Relaxed structures from a DFT study of the reaction Zn(CH3)2(g) → ZnCH3* + CH3* (dissociative adsorption; ZnCH3 goes to the Ga atom and CH3 to the As atom) at the two atoms of one dimer (bare Ga and bare As) on clean GaAs(001)-c(4×4)α

They can include metastable forms and reference structures, such as a clean host or a free molecule. Learned potentials proposed many of the starting structures, and made any amorphous part.

A slab (As35C2Ga27H18Zn), relaxed in r2SCAN+rVV10 with the first 28 atoms held:
83
Lattice="11.2954 0 0 0 11.2954 0 0 0 27.5" pbc="T T F"
H 0.589 0.589 6
H 6.237 0.589 6
H 2.235 2.235 6
H 7.882 2.235 6
H 5.058 5.058 6
H 10.706 5.058 6
H 0.589 6.237 6
H 6.237 6.237 6
H 2.235 7.882 6
H 7.882 7.882 6
H 5.058 10.706 6
H 10.706 10.706 6
As 1.412 1.412 6.994
As 7.06 1.412 6.994
As 4.236 4.236 6.994
As 9.883 4.236 6.994
As 1.412 7.06 6.994
As 7.06 7.06 6.994
As 4.236 9.883 6.994
As 9.883 9.883 6.994
Ga 2.824 0 8.406
Ga 8.472 0 8.406
Ga 0 2.824 8.406
Ga 5.648 2.824 8.406
Ga 2.824 5.648 8.406
Ga 8.472 5.648 8.406
Ga 0 8.472 8.406
Ga 5.648 8.472 8.406
As 9.871 1.437 9.813
As 4.236 1.458 9.822
As 1.458 4.236 9.821
As 7.096 4.204 9.811
As 4.204 7.097 9.811
As 9.89 7.104 9.824
As 1.437 9.871 9.813
As 7.104 9.89 9.824
Ga 0.006 0.006 11.208
Ga 5.699 0.059 11.218
Ga 5.632 5.632 11.163
Ga 0.059 5.699 11.218
Ga 2.91 2.91 11.264
Ga 8.551 2.883 11.261
Ga 2.883 8.551 11.261
Ga 8.594 8.594 11.257
As 7.091 7.091 12.453
As 1.451 1.451 12.553
As 9.989 4.265 12.634
As 4.265 9.989 12.634
As 7.134 1.462 12.674
As 4.285 4.284 12.745
As 1.462 7.134 12.674
As 9.959 9.958 12.771
Ga 8.442 5.682 13.864
Ga 5.681 8.442 13.864
Ga 2.783 0.081 14.046
Ga 0.08 2.783 14.045
Ga 5.741 2.852 14.131
Ga 2.853 5.742 14.13
Ga 8.641 0.227 14.187
Ga 0.227 8.641 14.186
As 9.847 7.088 15.297
As 7.088 9.847 15.297
As 4.255 1.431 15.494
As 1.43 4.256 15.492
As 7.114 4.419 15.492
As 4.419 7.114 15.493
As 10.175 1.389 15.702
As 1.388 10.175 15.702
Ga 9.264 3.549 16.104
Ga 3.549 9.263 16.104
As 10.882 5.348 16.793
Ga 6.397 6.396 16.847
As 8.198 8.198 16.833
As 5.347 10.881 16.794
Zn 2.579 2.583 16.976
H 5.135 5.099 18.648
C 5.889 5.888 18.678
H 1.326 1.409 18.818
C 2.133 2.145 18.819
H 6.759 5.524 19.226
H 5.478 6.748 19.208
H 2.988 1.717 19.345
H 1.79 3.026 19.365

A slab (As35C2Ga27H18Zn), relaxed in r2SCAN+rVV10 with the first 28 atoms held:
83
Lattice="11.2954 0 0 0 11.2954 0 0 0 27.5" pbc="T T F"
H 0.589 0.589 6
H 6.237 0.589 6
H 2.235 2.235 6
H 7.882 2.235 6
H 5.058 5.058 6
H 10.706 5.058 6
H 0.589 6.237 6
H 6.237 6.237 6
H 2.235 7.882 6
H 7.882 7.882 6
H 5.058 10.706 6
H 10.706 10.706 6
As 1.412 1.412 6.994
As 7.06 1.412 6.994
As 4.236 4.236 6.994
As 9.883 4.236 6.994
As 1.412 7.06 6.994
As 7.06 7.06 6.994
As 4.236 9.883 6.994
As 9.883 9.883 6.994
Ga 2.824 0 8.406
Ga 8.472 0 8.406
Ga 0 2.824 8.406
Ga 5.648 2.824 8.406
Ga 2.824 5.648 8.406
Ga 8.472 5.648 8.406
Ga 0 8.472 8.406
Ga 5.648 8.472 8.406
As 9.878 1.434 9.814
As 4.235 1.459 9.821
As 1.459 4.235 9.82
As 7.096 4.205 9.815
As 4.204 7.096 9.816
As 9.88 7.11 9.821
As 1.434 9.878 9.814
As 7.108 9.881 9.821
Ga 0.029 0.029 11.227
Ga 5.702 0.047 11.203
Ga 5.619 5.619 11.173
Ga 0.047 5.703 11.201
Ga 2.907 2.907 11.27
Ga 8.553 2.876 11.256
Ga 2.876 8.554 11.257
Ga 8.597 8.599 11.269
As 7.085 7.088 12.463
As 1.466 1.466 12.597
As 10.017 4.238 12.622
As 4.235 10.019 12.626
As 7.139 1.444 12.657
As 1.443 7.138 12.656
As 4.276 4.275 12.757
As 9.973 9.975 12.773
Ga 8.48 5.655 13.826
Ga 5.653 8.482 13.829
Ga 2.855 0.164 14.118
Ga 5.646 2.716 14.114
Ga 0.163 2.858 14.111
Ga 2.72 5.647 14.11
Ga 8.659 0.241 14.185
Ga 0.238 8.658 14.184
As 9.841 7.099 15.287
As 7.095 9.845 15.291
As 7.137 4.274 15.443
As 4.273 7.136 15.446
As 10.184 1.425 15.698
As 4.244 1.47 15.67
As 1.468 4.247 15.661
As 1.418 10.179 15.7
Ga 6.463 6.463 16.124
Ga 9.348 3.604 16.152
Ga 3.599 9.347 16.157
As 10.902 5.427 16.806
As 8.135 8.135 16.803
As 5.423 10.899 16.812
H 9.913 10.06 17.314
H 2.068 2.107 17.677
Zn 0.336 0.315 18.237
C 10.261 10.25 18.332
C 1.682 1.648 18.587
H 10.634 9.307 18.741
H 9.397 10.559 18.928
H 2.528 1.209 19.125
H 1.273 2.446 19.216

A slab (As35C2Ga27H18Zn), relaxed in r2SCAN+rVV10 with the first 28 atoms held:
83
Lattice="11.2954 0 0 0 11.2954 0 0 0 27.5" pbc="T T F"
H 0.589 0.589 6
H 6.237 0.589 6
H 2.235 2.235 6
H 7.882 2.235 6
H 5.058 5.058 6
H 10.706 5.058 6
H 0.589 6.237 6
H 6.237 6.237 6
H 2.235 7.882 6
H 7.882 7.882 6
H 5.058 10.706 6
H 10.706 10.706 6
As 1.412 1.412 6.994
As 7.06 1.412 6.994
As 4.236 4.236 6.994
As 9.883 4.236 6.994
As 1.412 7.06 6.994
As 7.06 7.06 6.994
As 4.236 9.883 6.994
As 9.883 9.883 6.994
Ga 2.824 0 8.406
Ga 8.472 0 8.406
Ga 0 2.824 8.406
Ga 5.648 2.824 8.406
Ga 2.824 5.648 8.406
Ga 8.472 5.648 8.406
Ga 0 8.472 8.406
Ga 5.648 8.472 8.406
As 9.871 1.437 9.813
As 4.236 1.458 9.822
As 1.458 4.236 9.821
As 7.096 4.204 9.811
As 4.204 7.097 9.811
As 9.89 7.104 9.824
As 1.437 9.871 9.813
As 7.104 9.889 9.824
Ga 0.006 0.006 11.208
Ga 5.699 0.058 11.218
Ga 5.631 5.632 11.164
Ga 0.059 5.699 11.218
Ga 2.91 2.91 11.264
Ga 8.551 2.883 11.261
Ga 2.882 8.551 11.261
Ga 8.593 8.594 11.258
As 7.091 7.091 12.453
As 1.451 1.45 12.553
As 9.989 4.264 12.633
As 4.265 9.988 12.634
As 7.134 1.461 12.673
As 4.284 4.285 12.745
As 1.462 7.134 12.675
As 9.959 9.958 12.772
Ga 8.444 5.681 13.862
Ga 5.681 8.442 13.864
Ga 2.783 0.08 14.046
Ga 0.08 2.782 14.046
Ga 5.742 2.852 14.13
Ga 2.852 5.74 14.131
Ga 8.641 0.227 14.187
Ga 0.227 8.641 14.188
As 9.846 7.087 15.298
As 7.087 9.846 15.297
As 4.255 1.43 15.492
As 1.43 4.253 15.493
As 7.115 4.419 15.489
As 4.418 7.114 15.493
As 10.174 1.389 15.702
As 1.389 10.176 15.703
Ga 9.264 3.55 16.103
Ga 3.55 9.264 16.105
As 10.883 5.348 16.794
Ga 6.396 6.394 16.846
As 8.197 8.197 16.834
As 5.348 10.882 16.794
Zn 2.617 2.612 16.989
H 5.151 5.077 18.64
C 5.899 5.87 18.676
C 2.255 2.299 18.874
H 1.187 2.129 19.032
H 6.776 5.503 19.211
H 5.488 6.72 19.221
H 2.803 1.433 19.25
H 2.546 3.174 19.46
